Relaxed structures: CdHgPBr

A uniaxial stress strained CdHgPBr along [010]. Positive strain is tensile. Indices refer to the conventional cell of the ordered crystal (Pmm2). On the tetragonal axes of the simpler crystal in which Hg and Cd aren't told apart, [010] is of the type <100>. The atoms and the rest of the lattice relaxed, so that the only stress is the imposed one.

CdHgPBr (Pmm2), relaxed in PBEsol (VASP):
{"group": "Pmm2", "cell": {"a": 4.433, "b": 4.455, "c": 5.908}, "sites": [["Br", "1c", 0.5, 0, 0.16], ["Cd", "1d", 0.5, 0.5, 0.8771], ["Hg", "1a", 0, 0, 0.5197], ["P", "1b", 0, 0.5, 0.6794]]}

CdHgPBr (Pmm2), +0.5% uniaxial strain along [010], relaxed in PBEsol (VASP):
{"group": "Pmm2", "cell": {"a": 4.434, "b": 4.477, "c": 5.886}, "sites": [["Br", "1c", 0.5, 0, 0.1593], ["Cd", "1d", 0.5, 0.5, 0.8773], ["Hg", "1a", 0, 0, 0.5207], ["P", "1b", 0, 0.5, 0.6789]]}

CdHgPBr (Pmm2), +1% uniaxial strain along [010], relaxed in PBEsol (VASP):
{"group": "Pmm2", "cell": {"a": 4.435, "b": 4.499, "c": 5.863}, "sites": [["Br", "1c", 0.5, 0, 0.1587], ["Cd", "1d", 0.5, 0.5, 0.8774], ["Hg", "1a", 0, 0, 0.5216], ["P", "1b", 0, 0.5, 0.6785]]}

CdHgPBr (Pmm2), +1.5% uniaxial strain along [010], relaxed in PBEsol (VASP):
{"group": "Pmm2", "cell": {"a": 4.436, "b": 4.521, "c": 5.84}, "sites": [["Br", "1c", 0.5, 0, 0.158], ["Cd", "1d", 0.5, 0.5, 0.8776], ["Hg", "1a", 0, 0, 0.5225], ["P", "1b", 0, 0.5, 0.6781]]}

CdHgPBr (Pmm2), +1.5% uniaxial strain along [010], other dimensions held, relaxed in PBEsol (VASP):
{"group": "Pmm2", "cell": {"a": 4.433, "b": 4.521, "c": 5.908}, "sites": [["Br", "1c", 0.5, 0, 0.1569], ["Cd", "1d", 0.5, 0.5, 0.8778], ["Hg", "1a", 0, 0, 0.5235], ["P", "1b", 0, 0.5, 0.6781]]}
